Relaxed crystal structures

BaPtI4 (I4/mcm), relaxed in r2SCAN:
{"group": "I4/mcm", "cell": {"a": 8.227, "c": 14.446}, "sites": [["Ba", "4a", 0, 0, 0.25], ["Pt", "4d", 0, 0.5, 0], ["I", "16l", 0.1631, 0.6631, 0.1262]]}

K4Pt5I6Cl12 (P-1), relaxed in r2SCAN:
{"group": "P-1", "cell": {"a": 7.238, "b": 11.601, "c": 10.841, "alpha": 90.24, "beta": 71.47, "gamma": 89.76}, "sites": [["Pt", "1a", 0, 0, 0], ["Pt", "1e", 0.5, 0.5, 0], ["Pt", "1g", 0, 0.5, 0.5], ["Pt", "2i", -0.009, 0.1671, 0.5083], ["I", "2i", 0.7819, -0.001, 0.4654], ["I", "2i", 0.7712, 0.3351, 0.4738], ["I", "2i", 0.8026, 0.667, 0.4404], ["Cl", "2i", 0.8982, 0.8401, 0.1342], ["Cl", "2i", 0.1785, 0.0676, 0.1311], ["Cl", "2i", 0.7232, 0.1016, 0.1243], ["Cl", "2i", 0.4029, 0.3391, 0.1332], ["Cl", "2i", 0.6626, 0.5699, 0.1401], ["Cl", "2i", 0.2138, 0.5947, 0.1216], ["K", "2i", 0.9709, 0.3383, 0.1047], ["K", "2i", 0.4502, 0.8352, 0.1105]]}

K2Pt3TiI6Cl6 (C2/m), relaxed in r2SCAN:
{"group": "C2/m", "cell": {"a": 11.588, "b": 7.611, "c": 13.167, "beta": 90.22}, "sites": [["Ti", "2a", 0, 0, 0], ["Pt", "2d", 0, 0.5, 0.5], ["Pt", "4i", 0.1662, 0, 0.4999], ["I", "4i", -0.0009, 0, 0.367], ["I", "4i", 0.3331, 0, 0.3666], ["I", "4i", 0.666, 0, 0.3661], ["K", "4i", 0.3354, 0, 0.0776], ["Cl", "4i", 0.8439, 0, 0.1111], ["Cl", "8j", 0.0902, 0.2217, 0.0985]]}

K2Pt3TiCl12 (P-1), relaxed in r2SCAN:
{"group": "P-1", "cell": {"a": 6.834, "b": 11.781, "c": 12.689, "alpha": 106.96, "beta": 89.79, "gamma": 90.11}, "sites": [["Ti", "1a", 0, 0, 0], ["Ti", "1e", 0.5, 0.5, 0], ["Pt", "1g", 0, 0.5, 0.5], ["Pt", "1h", 0.5, 0.5, 0.5], ["Pt", "2i", 0.2501, 0.1646, 0.5017], ["Pt", "2i", 0.7508, 0.1638, 0.5018], ["Cl", "2i", 0.2503, 0.4848, 0.3735], ["Cl", "2i", 0.751, 0.4363, 0.3733], ["Cl", "2i", 0.0012, 0.1213, 0.3738], ["Cl", "2i", 0.5013, 0.124, 0.3732], ["Cl", "2i", 0.0002, 0.7907, 0.3703], ["Cl", "2i", 0.5005, 0.7875, 0.37], ["Cl", "2i", 0.9843, 0.8722, 0.1112], ["Cl", "2i", 0.2484, 0.1085, 0.1127], ["Cl", "2i", 0.7646, 0.1227, 0.1126], ["Cl", "2i", 0.4857, 0.3687, 0.1073], ["Cl", "2i", 0.7456, 0.6079, 0.1156], ["Cl", "2i", 0.2613, 0.6193, 0.1135], ["K", "2i", 0.0008, 0.3637, 0.0954], ["K", "2i", 0.4984, 0.8669, 0.1027]]}

Rb2Pt3TiI6Cl6 (P-1), relaxed in r2SCAN:
{"group": "P-1", "cell": {"a": 7.771, "b": 6.928, "c": 13.544, "alpha": 80.99, "beta": 76.91, "gamma": 56.74}, "sites": [["Ti", "1a", 0, 0, 0], ["Pt", "1f", 0.5, 0, 0.5], ["Pt", "2i", 0.8374, 0.3331, 0.4982], ["I", "2i", 1.0497, 0.0079, 0.3667], ["I", "2i", 0.7276, 0.681, 0.3656], ["I", "2i", 0.379, 0.3478, 0.3681], ["Rb", "2i", 0.599, 0.679, 0.0936], ["Cl", "2i", 0.159, 0.6767, 0.1086], ["Cl", "2i", 0.0776, 0.2035, 0.0891], ["Cl", "2i", 0.6743, 0.1307, 0.1083]]}

Pt8CrO4(SO4)7 (P-4), relaxed in r2SCAN:
{"group": "P-4", "cell": {"a": 4.327, "c": 35.575}, "sites": [["Cr", "1a", 0, 0, 0], ["S", "2e", 0, 0, 0.1281], ["S", "2e", 0, 0, 0.2521], ["S", "2e", 0, 0, 0.376], ["S", "1b", 0, 0, 0.5], ["Pt", "2g", 0, 0.5, 0.9346], ["Pt", "2g", 0, 0.5, 0.1901], ["Pt", "2g", 0, 0.5, 0.6859], ["Pt", "2g", 0, 0.5, 0.438], ["O", "4h", 0.2495, 0.806, 0.0268], ["O", "4h", 0.2166, 0.8126, 0.1051], ["O", "4h", 0.1876, 0.2166, 0.1512], ["O", "4h", 0.187, 0.2172, 0.229], ["O", "4h", 0.2172, 0.8131, 0.2751], ["O", "4h", 0.2173, 0.8131, 0.353], ["O", "4h", 0.1869, 0.2173, 0.3991], ["O", "4h", 0.1869, 0.2173, 0.477]]}

PtSO4 (P42/m), relaxed in HSEsol:
{"group": "P4_2/m", "cell": {"a": 4.354, "c": 8.737}, "sites": [["Pt", "2c", 0, 0.5, 0], ["S", "2e", 0, 0, 0.25], ["O", "8k", 0.1772, 0.2193, 0.1568]]}

Pt8ReO4(PO4)(SO4)6 (P-4), relaxed in r2SCAN:
{"group": "P-4", "cell": {"a": 8.65, "c": 8.936}, "sites": [["P", "1a", 0, 0, 0], ["S", "1c", 0.5, 0.5, 0], ["S", "2g", 0, 0.5, -0.0061], ["S", "1b", 0, 0, 0.5], ["S", "2g", 0, 0.5, 0.4943], ["Re", "1d", 0.5, 0.5, 0.5], ["Pt", "4h", 0.0013, 0.2486, 0.7481], ["Pt", "4h", 0.4931, 0.2448, 0.7581], ["O", "4h", 0.0933, 0.1156, 0.9039], ["O", "4h", 0.5964, 0.6075, 0.9099], ["O", "4h", 0.093, 0.6091, 0.9034], ["O", "4h", 0.1085, 0.4068, 0.0878], ["O", "4h", 0.0944, 0.1076, 0.5922], ["O", "4h", 0.0913, 0.61, 0.5845], ["O", "4h", 0.1092, 0.409, 0.3987], ["O", "4h", 0.6136, 0.6269, 0.6069]]}

Pt12(BF4)(PO4)(SO4)10 (P2), relaxed in r2SCAN:
{"group": "P2", "cell": {"a": 6.137, "b": 8.86, "c": 18.137, "beta": 89.79}, "sites": [["P", "1a", 0, -0.0001, 0], ["S", "1a", 0, 0.5009, 0], ["S", "2e", 0.4991, -0.0007, 0.166], ["S", "2e", 0.4949, 0.4998, 0.1668], ["S", "2e", -0.0042, 0, 0.3324], ["S", "2e", -0.0019, 0.4989, 0.333], ["S", "1d", 0.5, 0.0013, 0.5], ["B", "1d", 0.5, 0.499, 0.5], ["Pt", "2e", 0.2487, 0.7508, 0.0825], ["Pt", "2e", 0.7551, 0.25, 0.0838], ["Pt", "2e", 0.7428, 0.7485, 0.2509], ["Pt", "2e", 0.2529, 0.2489, 0.2491], ["Pt", "2e", 0.2455, 0.7535, 0.4153], ["Pt", "2e", 0.7571, 0.2469, 0.4159], ["O", "2e", 0.2092, 0.904, 0.0051], ["O", "2e", 0.9843, 0.0966, 0.0708], ["O", "2e", 0.2016, 0.5934, 0.004], ["O", "2e", 0.9872, 0.4079, 0.0682], ["O", "2e", 0.7003, 0.9055, 0.1734], ["O", "2e", 0.298, 0.908, 0.1623], ["O", "2e", 0.4852, 0.0926, 0.2354], ["O", "2e", 0.5204, 0.0923, 0.0993], ["O", "2e", 0.6985, 0.5921, 0.1735], ["O", "2e", 0.2955, 0.5924, 0.1647], ["O", "2e", 0.4854, 0.4045, 0.2357], ["O", "2e", 0.5138, 0.4089, 0.0994], ["O", "2e", 0.2004, 0.9075, 0.3387], ["O", "2e", 0.7966, 0.9073, 0.3308], ["O", "2e", 0.9883, 0.0944, 0.4018], ["O", "2e", 0.0153, 0.0906, 0.2651], ["O", "2e", 0.1991, 0.5934, 0.3389], ["O", "2e", 0.7959, 0.5899, 0.3309], ["O", "2e", 0.9888, 0.4054, 0.4023], ["O", "2e", 0.0155, 0.4066, 0.2659], ["O", "2e", 0.7015, 0.9088, 0.5053], ["O", "2e", 0.5176, 0.0936, 0.4318], ["F", "2e", 0.6881, 0.5889, 0.5038], ["F", "2e", 0.5129, 0.4097, 0.4364]]}

Pt8ReO4(PO4)(SO4)6 (P2), relaxed in r2SCAN:
{"group": "P2", "cell": {"a": 8.692, "b": 8.916, "c": 8.614, "beta": 90.64}, "sites": [["P", "1a", 0, 0.0036, 0], ["S", "1b", 0, 0.0002, 0.5], ["S", "1c", 0.5, 0, 0], ["S", "1d", 0.5, -0.0048, 0.5], ["S", "1a", 0, 0.502, 0], ["Re", "1b", 0, 0.5028, 0.5], ["S", "1c", 0.5, 0.5005, 0], ["S", "1d", 0.5, 0.4963, 0.5], ["Pt", "2e", 0.9968, 0.7556, 0.2465], ["Pt", "2e", 0.4989, 0.7483, 0.2492], ["Pt", "2e", 0.2498, 0.2505, -0.0024], ["Pt", "2e", 0.2549, 0.243, 0.4943], ["O", "2e", 0.0966, 0.9056, 0.1136], ["O", "2e", 0.1126, 0.0976, 0.9037], ["O", "2e", 0.0943, 0.9098, 0.61], ["O", "2e", 0.1081, 0.0907, 0.4056], ["O", "2e", 0.5903, 0.9068, 0.112], ["O", "2e", 0.6101, 0.092, 0.9102], ["O", "2e", 0.5948, 0.9038, 0.6086], ["O", "2e", 0.6064, 0.0884, 0.4055], ["O", "2e", 0.0914, 0.596, 0.1104], ["O", "2e", 0.1085, 0.4105, 0.9079], ["O", "2e", 0.1187, 0.6057, 0.6272], ["O", "2e", 0.1242, 0.3926, 0.3871], ["O", "2e", 0.594, 0.5944, 0.1089], ["O", "2e", 0.6075, 0.4096, 0.9069], ["O", "2e", 0.5917, 0.5881, 0.6109], ["O", "2e", 0.6085, 0.402, 0.4096]]}
